Relaxed structures from a DFT study of these cases:
- HfCl4 adsorbed on a full inhibitor layer of isopropanol (bound by iPrOH → C3H7O* + ½ H2; 3.8 per nm²) on bare Ru(0001)
- the reaction HfCl4 → HfCl3* + Cl* at a full inhibitor layer of isopropanol (bound by iPrOH → C3H7O* + ½ H2; 3.8 per nm²) on bare Ru(0001)
- the reaction [C3H7O]* + HfCl4 → Cl* + [C3H7O]HfCl3 at a full inhibitor layer of isopropanol (bound by iPrOH → C3H7O* + ½ H2; 3.8 per nm²) on bare Ru(0001)
- HfCl4 adsorbed on a full inhibitor layer of isopropanol (bound by iPrOH → C3H7O* + ½ H2; 3.8 per nm²), less one molecule per cell, on bare Ru(0001)
- the reaction [C3H7O]* + HfCl4 → Cl* + [C3H7O]HfCl3* at a full inhibitor layer of isopropanol (bound by iPrOH → C3H7O* + ½ H2; 3.8 per nm²), less one molecule per cell, on bare Ru(0001)
- the reaction HfCl4 → HfCl3* + Cl* at a full inhibitor layer of isopropanol (bound by iPrOH → C3H7O* + ½ H2; 3.8 per nm²), less one molecule per cell, on bare Ru(0001)

They can include metastable forms and reference structures, such as a clean host or a free molecule. Learned potentials proposed many of the starting structures, and made any amorphous part.

A slab (C15H35O5Ru100), relaxed in r2SCAN+rVV10 with the first 50 atoms held:
155
Lattice="13.485 0 0 -6.7425 11.6784 0 0 0 25" pbc="T T F"
Ru 0 1.557 6
Ru 2.697 1.557 6
Ru 5.394 1.557 6
Ru 8.091 1.557 6
Ru 10.788 1.557 6
Ru -1.349 3.893 6
Ru 1.348 3.893 6
Ru 4.045 3.893 6
Ru 6.742 3.893 6
Ru 9.439 3.893 6
Ru -2.697 6.229 6
Ru 0 6.229 6
Ru 2.697 6.229 6
Ru 5.394 6.229 6
Ru 8.091 6.229 6
Ru -4.046 8.564 6
Ru -1.349 8.564 6
Ru 1.348 8.564 6
Ru 4.045 8.564 6
Ru 6.742 8.564 6
Ru -5.394 10.9 6
Ru -2.697 10.9 6
Ru 0 10.9 6
Ru 2.697 10.9 6
Ru 5.394 10.9 6
Ru 1.348 0.779 8.126
Ru 4.045 0.779 8.126
Ru 6.742 0.779 8.126
Ru 9.439 0.779 8.126
Ru 12.136 0.779 8.126
Ru 0 3.114 8.126
Ru 2.697 3.114 8.126
Ru 5.394 3.114 8.126
Ru 8.091 3.114 8.126
Ru 10.788 3.114 8.126
Ru -1.349 5.45 8.126
Ru 1.348 5.45 8.126
Ru 4.045 5.45 8.126
Ru 6.742 5.45 8.126
Ru 9.439 5.45 8.126
Ru -2.697 7.786 8.126
Ru 0 7.786 8.126
Ru 2.697 7.786 8.126
Ru 5.394 7.786 8.126
Ru 8.091 7.786 8.126
Ru -4.046 10.121 8.126
Ru -1.349 10.121 8.126
Ru 1.348 10.121 8.126
Ru 4.045 10.121 8.126
Ru 6.742 10.121 8.126
Ru 10.793 1.561 10.239
Ru -1.339 3.902 10.248
Ru 1.348 3.894 10.241
Ru 4.05 3.88 10.247
Ru 9.442 3.898 10.237
Ru 4.049 8.558 10.218
Ru -5.387 10.901 10.214
Ru -0.003 10.899 10.219
Ru 0.011 1.566 10.259
Ru 2.687 1.556 10.265
Ru 5.402 1.567 10.26
Ru 8.082 1.557 10.254
Ru 6.74 3.898 10.266
Ru -2.698 6.224 10.261
Ru -0.004 6.229 10.258
Ru 2.689 6.241 10.252
Ru 5.409 6.229 10.277
Ru 8.095 6.219 10.256
Ru -4.041 8.566 10.258
Ru -1.351 8.563 10.256
Ru 1.351 8.556 10.271
Ru 6.739 8.556 10.258
Ru -2.7 10.881 10.274
Ru 2.704 10.898 10.287
Ru 5.381 10.896 10.254
Ru 1.343 0.772 12.333
Ru 4.044 0.825 12.28
Ru 6.713 0.756 12.323
Ru 9.484 0.817 12.312
Ru 12.131 0.783 12.284
Ru -0.032 3.099 12.294
Ru 2.703 3.127 12.323
Ru 5.44 3.098 12.304
Ru 8.106 3.109 12.328
Ru 10.783 3.113 12.314
Ru -1.357 5.449 12.299
Ru 1.363 5.449 12.333
Ru 4.035 5.394 12.303
Ru 6.75 5.463 12.314
Ru 9.447 5.492 12.308
Ru 0.006 7.728 12.3
Ru 8.095 7.731 12.298
Ru -2.693 7.788 12.305
Ru 2.706 7.81 12.326
Ru 5.415 7.786 12.329
Ru -4.055 10.112 12.341
Ru -1.344 10.111 12.319
Ru 1.305 10.137 12.307
Ru 4.06 10.112 12.331
Ru 6.78 10.146 12.282
O 4.101 8.576 13.821
O -5.498 10.888 13.848
O -0.051 10.888 13.843
O 9.53 2.383 13.862
O 2.689 4.647 13.861
H 5.647 11.472 14.898
H 4.655 0.256 15.115
H 1.274 2.861 15.198
H 9.798 4.678 15.171
H -1.788 9.363 15.222
C 9.85 2.526 15.26
H 10.946 2.493 15.327
H 3.806 2.69 15.306
H 0.492 4.445 15.334
C 2.649 4.495 15.288
H 6.014 7.511 15.348
C 4.18 8.639 15.263
H -0.153 8.707 15.322
H 2.229 9.511 15.349
C -5.811 10.815 15.254
C -0.244 10.862 15.273
H 0.017 1.083 15.383
H 6.059 1.295 15.356
H 4.782 4.163 15.37
H 4.552 6.532 15.439
H 7.406 9.766 15.441
H 2.241 7.755 15.539
H 4.692 9.58 15.494
C 13.235 0.037 15.554
C 5.605 0.345 15.649
H 9.592 0.415 15.557
H 8.257 3.924 15.62
C 3.859 3.698 15.729
C 1.339 3.844 15.675
C 9.342 3.866 15.746
H 2.692 5.51 15.704
C -0.803 9.513 15.674
H 0.748 10.997 15.716
H 2.458 0.533 15.814
C 5.003 7.472 15.761
C 2.769 8.677 15.802
H -3.755 10.517 15.794
H 8.171 1.399 15.971
C 9.26 1.354 16.012
C -4.58 11.185 16.046
H 6.175 11.597 16.594
H 5.405 0.355 16.724
H 3.899 3.625 16.819
H 1.275 3.719 16.759
H 9.586 4.008 16.802
H -0.892 9.445 16.761
H 5.061 7.483 16.852
H 2.766 8.796 16.888
H 9.572 1.371 17.058
H -4.776 11.111 17.118

A slab (C15H35O5Ru100), relaxed in r2SCAN+rVV10 with the first 50 atoms held:
155
Lattice="13.485 0 0 -6.7425 11.6784 0 0 0 25" pbc="T T F"
Ru 0 1.557 6
Ru 2.697 1.557 6
Ru 5.394 1.557 6
Ru 8.091 1.557 6
Ru 10.788 1.557 6
Ru -1.349 3.893 6
Ru 1.348 3.893 6
Ru 4.045 3.893 6
Ru 6.742 3.893 6
Ru 9.439 3.893 6
Ru -2.697 6.229 6
Ru 0 6.229 6
Ru 2.697 6.229 6
Ru 5.394 6.229 6
Ru 8.091 6.229 6
Ru -4.046 8.564 6
Ru -1.349 8.564 6
Ru 1.348 8.564 6
Ru 4.045 8.564 6
Ru 6.742 8.564 6
Ru -5.394 10.9 6
Ru -2.697 10.9 6
Ru 0 10.9 6
Ru 2.697 10.9 6
Ru 5.394 10.9 6
Ru 1.348 0.779 8.126
Ru 4.045 0.779 8.126
Ru 6.742 0.779 8.126
Ru 9.439 0.779 8.126
Ru 12.136 0.779 8.126
Ru 0 3.114 8.126
Ru 2.697 3.114 8.126
Ru 5.394 3.114 8.126
Ru 8.091 3.114 8.126
Ru 10.788 3.114 8.126
Ru -1.349 5.45 8.126
Ru 1.348 5.45 8.126
Ru 4.045 5.45 8.126
Ru 6.742 5.45 8.126
Ru 9.439 5.45 8.126
Ru -2.697 7.786 8.126
Ru 0 7.786 8.126
Ru 2.697 7.786 8.126
Ru 5.394 7.786 8.126
Ru 8.091 7.786 8.126
Ru -4.046 10.121 8.126
Ru -1.349 10.121 8.126
Ru 1.348 10.121 8.126
Ru 4.045 10.121 8.126
Ru 6.742 10.121 8.126
Ru 10.787 1.563 10.209
Ru 1.356 3.902 10.216
Ru 4.047 8.553 10.213
Ru -5.383 10.897 10.212
Ru -0.007 10.899 10.217
Ru 0.004 1.56 10.275
Ru 2.695 1.566 10.264
Ru 5.408 1.565 10.255
Ru 8.084 1.558 10.26
Ru -1.355 3.893 10.268
Ru 4.046 3.877 10.262
Ru 6.74 3.901 10.25
Ru 9.445 3.9 10.261
Ru -2.699 6.235 10.255
Ru 0.004 6.23 10.256
Ru 2.684 6.238 10.273
Ru 5.41 6.233 10.258
Ru 8.095 6.222 10.252
Ru -4.038 8.565 10.259
Ru -1.351 8.564 10.26
Ru 1.356 8.563 10.269
Ru 6.738 8.553 10.261
Ru -2.695 10.884 10.271
Ru 2.693 10.9 10.269
Ru 5.391 10.901 10.261
Ru 1.35 0.729 12.312
Ru 4.047 0.837 12.281
Ru 6.745 0.781 12.325
Ru 9.473 0.798 12.3
Ru 12.1 0.802 12.302
Ru 0.051 3.145 12.306
Ru 2.712 3.103 12.337
Ru 5.404 3.121 12.309
Ru 8.042 3.14 12.29
Ru 10.789 3.122 12.337
Ru 4.094 5.426 12.279
Ru 6.749 5.45 12.315
Ru -1.403 5.478 12.298
Ru 1.35 5.464 12.338
Ru 9.454 5.452 12.312
Ru 0.017 7.728 12.299
Ru 8.093 7.725 12.294
Ru -2.679 7.793 12.307
Ru 2.699 7.788 12.345
Ru 5.411 7.78 12.334
Ru -4.045 10.112 12.339
Ru -1.351 10.116 12.327
Ru 4.053 10.07 12.293
Ru 6.782 10.141 12.284
Ru 1.303 10.154 12.306
O 10.769 1.551 13.823
O 1.406 3.925 13.834
O 4.1 8.588 13.829
O -5.448 10.849 13.841
O -0.06 10.937 13.84
H 4.752 0.499 15.111
H 7.308 8.651 15.085
H 3.539 4.727 15.184
H 2.733 10.318 15.175
H 6.221 1.45 15.321
C 10.736 1.516 15.262
H 8.592 1.659 15.269
H 3.407 2.978 15.339
C 1.513 4.009 15.274
H 1.347 6.15 15.324
C 4.214 8.772 15.253
H -1.845 9.595 15.34
C -5.693 10.745 15.257
C -0.212 10.99 15.274
H -0.621 1.724 15.351
H 9.425 3.209 15.448
H -0.205 5.312 15.387
H 5.381 6.97 15.444
H -0.254 8.837 15.378
H 5.057 9.461 15.392
H 6.748 11.064 15.394
H 10.755 0.451 15.531
H 1.941 1.003 15.535
H -1.511 3.251 15.477
H -4.495 8.98 15.52
C 5.713 0.535 15.633
H 2.098 8.723 15.603
C 9.448 2.153 15.735
H 0.978 3.137 15.665
C 2.972 3.926 15.665
C 0.83 5.278 15.738
C 7.957 9.301 15.68
C 2.937 9.41 15.749
C -0.832 9.691 15.742
H 0.8 11.092 15.683
C 11.979 2.2 15.78
H 3.654 6.778 15.797
C 4.512 7.444 15.908
H -3.742 11.321 15.942
C 1.975 0.01 15.991
H 5.53 0.575 16.71
H 3.083 4.016 16.749
H 7.707 9.178 16.737
H 9.356 2.076 16.82
H 0.837 5.34 16.829
H -0.87 9.653 16.833
H 3.011 9.662 16.81
H 12.033 2.141 16.87
H 1.684 0.093 17.041
H 4.709 7.582 16.974

A slab (C15H35O5Ru100), relaxed in r2SCAN+rVV10 with the first 50 atoms held:
155
Lattice="13.485 0 0 -6.7425 11.6784 0 0 0 25" pbc="T T F"
Ru 0 1.557 6
Ru 2.697 1.557 6
Ru 5.394 1.557 6
Ru 8.091 1.557 6
Ru 10.788 1.557 6
Ru -1.349 3.893 6
Ru 1.348 3.893 6
Ru 4.045 3.893 6
Ru 6.742 3.893 6
Ru 9.439 3.893 6
Ru -2.697 6.229 6
Ru 0 6.229 6
Ru 2.697 6.229 6
Ru 5.394 6.229 6
Ru 8.091 6.229 6
Ru -4.046 8.564 6
Ru -1.349 8.564 6
Ru 1.348 8.564 6
Ru 4.045 8.564 6
Ru 6.742 8.564 6
Ru -5.394 10.9 6
Ru -2.697 10.9 6
Ru 0 10.9 6
Ru 2.697 10.9 6
Ru 5.394 10.9 6
Ru 1.348 0.779 8.126
Ru 4.045 0.779 8.126
Ru 6.742 0.779 8.126
Ru 9.439 0.779 8.126
Ru 12.136 0.779 8.126
Ru 0 3.114 8.126
Ru 2.697 3.114 8.126
Ru 5.394 3.114 8.126
Ru 8.091 3.114 8.126
Ru 10.788 3.114 8.126
Ru -1.349 5.45 8.126
Ru 1.348 5.45 8.126
Ru 4.045 5.45 8.126
Ru 6.742 5.45 8.126
Ru 9.439 5.45 8.126
Ru -2.697 7.786 8.126
Ru 0 7.786 8.126
Ru 2.697 7.786 8.126
Ru 5.394 7.786 8.126
Ru 8.091 7.786 8.126
Ru -4.046 10.121 8.126
Ru -1.349 10.121 8.126
Ru 1.348 10.121 8.126
Ru 4.045 10.121 8.126
Ru 6.742 10.121 8.126
Ru 10.785 1.561 10.214
Ru 1.354 3.9 10.217
Ru -4.039 8.552 10.25
Ru -1.345 8.565 10.223
Ru 4.045 8.561 10.219
Ru 6.742 8.553 10.246
Ru -5.39 10.907 10.239
Ru 8.091 1.549 10.262
Ru -0.013 1.552 10.266
Ru 2.71 1.561 10.263
Ru 5.395 1.561 10.25
Ru -1.359 3.887 10.26
Ru 4.045 3.881 10.262
Ru 6.735 3.898 10.257
Ru 9.45 3.901 10.268
Ru -2.712 6.239 10.257
Ru 0.014 6.232 10.261
Ru 2.684 6.232 10.266
Ru 5.409 6.231 10.258
Ru 8.091 6.217 10.256
Ru 1.348 8.554 10.26
Ru -2.689 10.91 10.28
Ru -0.009 10.907 10.254
Ru 2.698 10.913 10.261
Ru 5.392 10.916 10.285
Ru 1.347 0.772 12.291
Ru 4.063 0.795 12.31
Ru 6.747 0.781 12.313
Ru 9.417 0.77 12.341
Ru 12.129 0.796 12.336
Ru 0.044 3.138 12.294
Ru 2.697 3.11 12.335
Ru 5.402 3.12 12.32
Ru 8.045 3.146 12.292
Ru 10.784 3.145 12.348
Ru -1.403 5.421 12.281
Ru 4.093 5.424 12.283
Ru 6.747 5.437 12.313
Ru 1.34 5.458 12.34
Ru 9.444 5.452 12.315
Ru -2.658 7.783 12.32
Ru 0.019 7.776 12.321
Ru 2.702 7.789 12.323
Ru 5.363 7.783 12.305
Ru 8.087 7.804 12.316
Ru -4.076 10.143 12.307
Ru -1.331 10.124 12.324
Ru 4.043 10.074 12.307
Ru 6.806 10.12 12.298
Ru 1.357 10.187 12.285
O 10.666 1.619 13.819
O 1.323 3.875 13.831
O -1.262 8.583 13.806
O 4.043 8.527 13.852
O 8.029 9.281 13.884
H 0.413 1.753 15.018
H 4.135 6.256 15.122
H 6.467 8.968 15.131
C 10.298 1.682 15.223
H 9.205 1.781 15.234
C -1.12 8.626 15.242
C 7.534 9.183 15.233
H 2.155 1.81 15.339
C 1.2 3.732 15.261
H 10.63 3.804 15.321
H 1.941 7.71 15.252
C 3.977 8.386 15.286
H 3.534 11.225 15.303
H -6.287 11.289 15.322
H -0.782 6.512 15.38
H 5.674 7.051 15.398
H 8.135 7.12 15.356
H -0.065 8.84 15.433
H 2.119 9.464 15.385
H -2.985 9.667 15.369
H -1.573 10.722 15.402
H 0.235 4.188 15.521
H -2.484 6.976 15.493
C 1.192 2.26 15.597
H 3.288 4.102 15.572
H 2.257 5.545 15.669
C 4.617 7.069 15.668
C 2.532 8.507 15.715
H 4.551 9.223 15.704
H -1.466 2.819 15.818
C -1.47 7.259 15.789
C -1.97 9.767 15.756
H 11.797 0.275 15.855
C 10.708 0.377 15.865
C 10.932 2.899 15.854
C 2.325 4.488 15.923
C -5.787 10.522 15.916
C 8.195 8.031 15.96
H -4.734 10.794 16.009
H -4.243 8.241 16.169
H 0.999 2.103 16.662
H 4.519 6.881 16.74
H 2.443 8.44 16.803
H -2 9.773 16.848
H 10.356 0.327 16.898
H 10.621 2.983 16.898
H -1.397 7.247 16.879
H 7.685 7.854 16.911
H 7.251 10.502 16.913
H 2.273 4.385 17.01

A slab (C15Cl4H35HfO5Ru100), relaxed in r2SCAN+rVV10 with the first 50 atoms held:
160
Lattice="13.485 0 0 -6.7425 11.6784 0 0 0 25" pbc="T T F"
Ru 0 1.557 6
Ru 2.697 1.557 6
Ru 5.394 1.557 6
Ru 8.091 1.557 6
Ru 10.788 1.557 6
Ru -1.349 3.893 6
Ru 1.348 3.893 6
Ru 4.045 3.893 6
Ru 6.742 3.893 6
Ru 9.439 3.893 6
Ru -2.697 6.229 6
Ru 0 6.229 6
Ru 2.697 6.229 6
Ru 5.394 6.229 6
Ru 8.091 6.229 6
Ru -4.046 8.564 6
Ru -1.349 8.564 6
Ru 1.348 8.564 6
Ru 4.045 8.564 6
Ru 6.742 8.564 6
Ru -5.394 10.9 6
Ru -2.697 10.9 6
Ru 0 10.9 6
Ru 2.697 10.9 6
Ru 5.394 10.9 6
Ru 1.348 0.779 8.126
Ru 4.045 0.779 8.126
Ru 6.742 0.779 8.126
Ru 9.439 0.779 8.126
Ru 12.136 0.779 8.126
Ru 0 3.114 8.126
Ru 2.697 3.114 8.126
Ru 5.394 3.114 8.126
Ru 8.091 3.114 8.126
Ru 10.788 3.114 8.126
Ru -1.349 5.45 8.126
Ru 1.348 5.45 8.126
Ru 4.045 5.45 8.126
Ru 6.742 5.45 8.126
Ru 9.439 5.45 8.126
Ru -2.697 7.786 8.126
Ru 0 7.786 8.126
Ru 2.697 7.786 8.126
Ru 5.394 7.786 8.126
Ru 8.091 7.786 8.126
Ru -4.046 10.121 8.126
Ru -1.349 10.121 8.126
Ru 1.348 10.121 8.126
Ru 4.045 10.121 8.126
Ru 6.742 10.121 8.126
Ru 10.79 1.557 10.219
Ru 1.349 3.899 10.219
Ru 4.044 3.882 10.222
Ru 6.739 3.887 10.237
Ru -1.348 8.568 10.23
Ru 4.045 8.557 10.223
Ru 6.737 8.551 10.244
Ru -5.39 10.908 10.228
Ru 2.695 10.902 10.247
Ru -0.009 1.548 10.269
Ru 2.71 1.565 10.269
Ru 5.4 1.557 10.279
Ru 8.075 1.557 10.282
Ru -1.354 3.885 10.261
Ru 9.459 3.893 10.261
Ru -2.701 6.235 10.253
Ru 0.014 6.229 10.267
Ru 2.679 6.234 10.262
Ru 5.408 6.231 10.263
Ru 8.096 6.228 10.261
Ru -4.048 8.55 10.251
Ru 1.349 8.551 10.265
Ru -2.681 10.907 10.297
Ru -0.016 10.901 10.258
Ru 5.391 10.911 10.279
Ru 1.322 0.773 12.279
Ru 9.477 0.78 12.286
Ru 12.136 0.785 12.341
Ru 0.046 3.139 12.303
Ru 2.684 3.142 12.314
Ru 10.814 3.087 12.328
Ru 5.368 3.176 12.321
Ru 8.071 3.15 12.313
Ru -1.383 5.419 12.275
Ru 1.351 5.443 12.333
Ru 4.084 5.423 12.273
Ru 6.744 5.445 12.325
Ru 9.451 5.441 12.311
Ru -2.659 7.784 12.294
Ru -0.004 7.775 12.315
Ru 2.697 7.779 12.315
Ru 5.352 7.785 12.303
Ru 8.068 7.835 12.314
Ru -4.084 10.116 12.289
Ru -1.339 10.061 12.316
Ru 1.365 10.137 12.27
Ru 4.037 10.067 12.3
Ru 6.807 10.12 12.29
Ru 6.809 0.73 12.407
Ru 3.993 0.776 12.38
O 10.698 1.536 13.839
O 1.356 3.88 13.843
O -1.341 8.461 13.85
O 4.011 8.473 13.86
O 7.982 9.317 13.914
Cl 8.223 4.696 14.276
Hf 5.578 2.046 14.564
Cl 7.191 0.225 14.831
Cl 3.521 0.84 14.875
H -1.878 6.142 14.935
H 4.162 6.078 14.955
H 6.281 9.174 15.014
H 3.267 10.995 15.022
H -0.801 4.432 15.098
H -3.296 7.157 15.145
H 1.928 7.388 15.114
C 10.389 1.415 15.248
H 5.67 6.933 15.244
C 7.346 9.328 15.214
H -6.238 11.482 15.188
H 9.331 1.682 15.342
C 1.212 3.745 15.275
C -1.441 8.223 15.277
C 3.911 8.185 15.274
H 0.969 2.687 15.439
H 3.357 3.706 15.434
H 1.971 9.125 15.444
H -3.005 9.663 15.448
H 0.367 5.684 15.55
C 4.623 6.879 15.543
C -2.278 6.985 15.499
H 7.847 7.25 15.524
H 4.914 11.391 15.543
H -0.415 8.067 15.631
H 10.995 3.413 15.715
C 0.079 4.64 15.704
C 2.451 8.17 15.674
C 3.86 11.656 15.658
H 4.422 9.006 15.793
H -1.4 10.314 15.8
H -1.199 2.196 15.866
C -2.046 9.447 15.922
C -5.943 10.678 15.87
C 11.224 2.394 16.029
C 2.498 4.102 15.974
H 2.611 5.183 16.038
C 7.86 8.193 16.075
H -4.9 10.822 16.152
H -4.609 8.39 16.415
Cl 5.979 3.385 16.487
H 4.571 6.604 16.6
H -2.308 6.717 16.559
H 2.351 7.976 16.745
H 3.562 11.505 16.699
H -0.171 4.492 16.757
H 6.931 10.745 16.774
H 2.514 3.69 16.985
H 7.222 8.083 16.955
H -2.21 9.278 16.989
H 11.008 2.305 17.096

A slab (C15Cl4H35HfO5Ru100), relaxed in r2SCAN+rVV10 with the first 50 atoms held:
160
Lattice="13.485 0 0 -6.7425 11.6784 0 0 0 25" pbc="T T F"
Ru 0 1.557 6
Ru 2.697 1.557 6
Ru 5.394 1.557 6
Ru 8.091 1.557 6
Ru 10.788 1.557 6
Ru -1.349 3.893 6
Ru 1.348 3.893 6
Ru 4.045 3.893 6
Ru 6.742 3.893 6
Ru 9.439 3.893 6
Ru -2.697 6.229 6
Ru 0 6.229 6
Ru 2.697 6.229 6
Ru 5.394 6.229 6
Ru 8.091 6.229 6
Ru -4.046 8.564 6
Ru -1.349 8.564 6
Ru 1.348 8.564 6
Ru 4.045 8.564 6
Ru 6.742 8.564 6
Ru -5.394 10.9 6
Ru -2.697 10.9 6
Ru 0 10.9 6
Ru 2.697 10.9 6
Ru 5.394 10.9 6
Ru 1.348 0.779 8.126
Ru 4.045 0.779 8.126
Ru 6.742 0.779 8.126
Ru 9.439 0.779 8.126
Ru 12.136 0.779 8.126
Ru 0 3.114 8.126
Ru 2.697 3.114 8.126
Ru 5.394 3.114 8.126
Ru 8.091 3.114 8.126
Ru 10.788 3.114 8.126
Ru -1.349 5.45 8.126
Ru 1.348 5.45 8.126
Ru 4.045 5.45 8.126
Ru 6.742 5.45 8.126
Ru 9.439 5.45 8.126
Ru -2.697 7.786 8.126
Ru 0 7.786 8.126
Ru 2.697 7.786 8.126
Ru 5.394 7.786 8.126
Ru 8.091 7.786 8.126
Ru -4.046 10.121 8.126
Ru -1.349 10.121 8.126
Ru 1.348 10.121 8.126
Ru 4.045 10.121 8.126
Ru 6.742 10.121 8.126
Ru 10.789 1.558 10.22
Ru 1.349 3.897 10.218
Ru 4.035 3.883 10.226
Ru 6.736 3.888 10.225
Ru 6.734 8.549 10.245
Ru -1.347 8.571 10.233
Ru 4.045 8.558 10.221
Ru -5.39 10.907 10.227
Ru -0.005 1.545 10.262
Ru 2.712 1.568 10.275
Ru 5.402 1.557 10.279
Ru 8.081 1.554 10.282
Ru -1.356 3.885 10.258
Ru 9.462 3.894 10.261
Ru -2.7 6.236 10.257
Ru 0.017 6.232 10.267
Ru 2.679 6.235 10.264
Ru 5.402 6.232 10.26
Ru 8.096 6.226 10.256
Ru -4.045 8.548 10.254
Ru 1.35 8.552 10.265
Ru -2.682 10.902 10.293
Ru -0.017 10.905 10.275
Ru 2.698 10.909 10.252
Ru 5.395 10.91 10.274
Ru 1.322 0.769 12.279
Ru 9.48 0.779 12.306
Ru 12.144 0.782 12.331
Ru 0.044 3.139 12.295
Ru 2.676 3.141 12.335
Ru 10.821 3.087 12.328
Ru 5.367 3.176 12.311
Ru 8.073 3.157 12.298
Ru -1.383 5.419 12.274
Ru 1.351 5.442 12.331
Ru 4.082 5.423 12.276
Ru 6.737 5.444 12.318
Ru 9.452 5.445 12.316
Ru -2.654 7.78 12.307
Ru 0 7.78 12.32
Ru 2.689 7.781 12.32
Ru 5.345 7.78 12.31
Ru 8.07 7.831 12.307
Ru -4.084 10.114 12.289
Ru -1.339 10.067 12.328
Ru 1.367 10.144 12.273
Ru 4.039 10.07 12.3
Ru 6.811 10.113 12.296
Ru 6.811 0.748 12.404
Ru 4.003 0.765 12.377
O 10.767 1.527 13.845
O 3.989 8.553 13.849
O 1.263 3.885 13.864
O -1.321 8.458 13.859
O 7.96 9.27 13.916
Cl 8.15 4.717 14.257
Hf 5.433 2.203 14.601
Cl 3.625 0.629 14.858
Cl 7.289 0.697 14.879
H -0.732 5.156 14.935
H 6.674 7.197 14.986
H -2.588 6.456 15.103
H 1.653 8.857 15.112
H 6.315 9.631 15.066
H 2.766 6.61 15.157
C 7.323 9.234 15.22
H 2.633 10.327 15.239
H 5.021 11.213 15.221
C 10.73 1.41 15.291
C 0.932 3.83 15.273
C -1.299 8.187 15.286
C 3.758 8.488 15.272
H 0.33 2.922 15.401
H 4.514 6.464 15.382
H -3.416 7.992 15.359
H 9.767 0.949 15.529
H 12.82 0.927 15.466
H 0.748 5.94 15.512
H -0.403 7.585 15.459
H -1.78 3.293 15.588
H 9.94 3.39 15.587
C 0.119 5.054 15.617
C -2.541 7.404 15.643
C 2.526 9.302 15.602
C 11.85 0.497 15.731
C 3.631 7.038 15.671
C 7.21 7.81 15.716
H -0.32 10.052 15.719
H 2.88 4.534 15.839
H 4.635 8.936 15.751
H -5.411 11.17 15.773
H 2.689 2.778 15.923
C 10.791 2.788 15.903
H 8.189 7.36 15.878
H -2.078 10.097 15.883
C -1.19 9.485 16.045
C 2.192 3.73 16.094
C -5.425 10.154 16.166
H -4.395 9.823 16.311
Cl 5.614 3.707 16.426
H -0.257 5.002 16.642
H -2.579 7.205 16.717
H 6.659 7.783 16.66
H 2.354 9.326 16.681
H 11.813 0.333 16.811
H 3.49 6.939 16.751
H 10.783 2.718 16.993
H -1.093 9.285 17.115
H 7.561 10.166 17.138
H 1.961 3.799 17.16
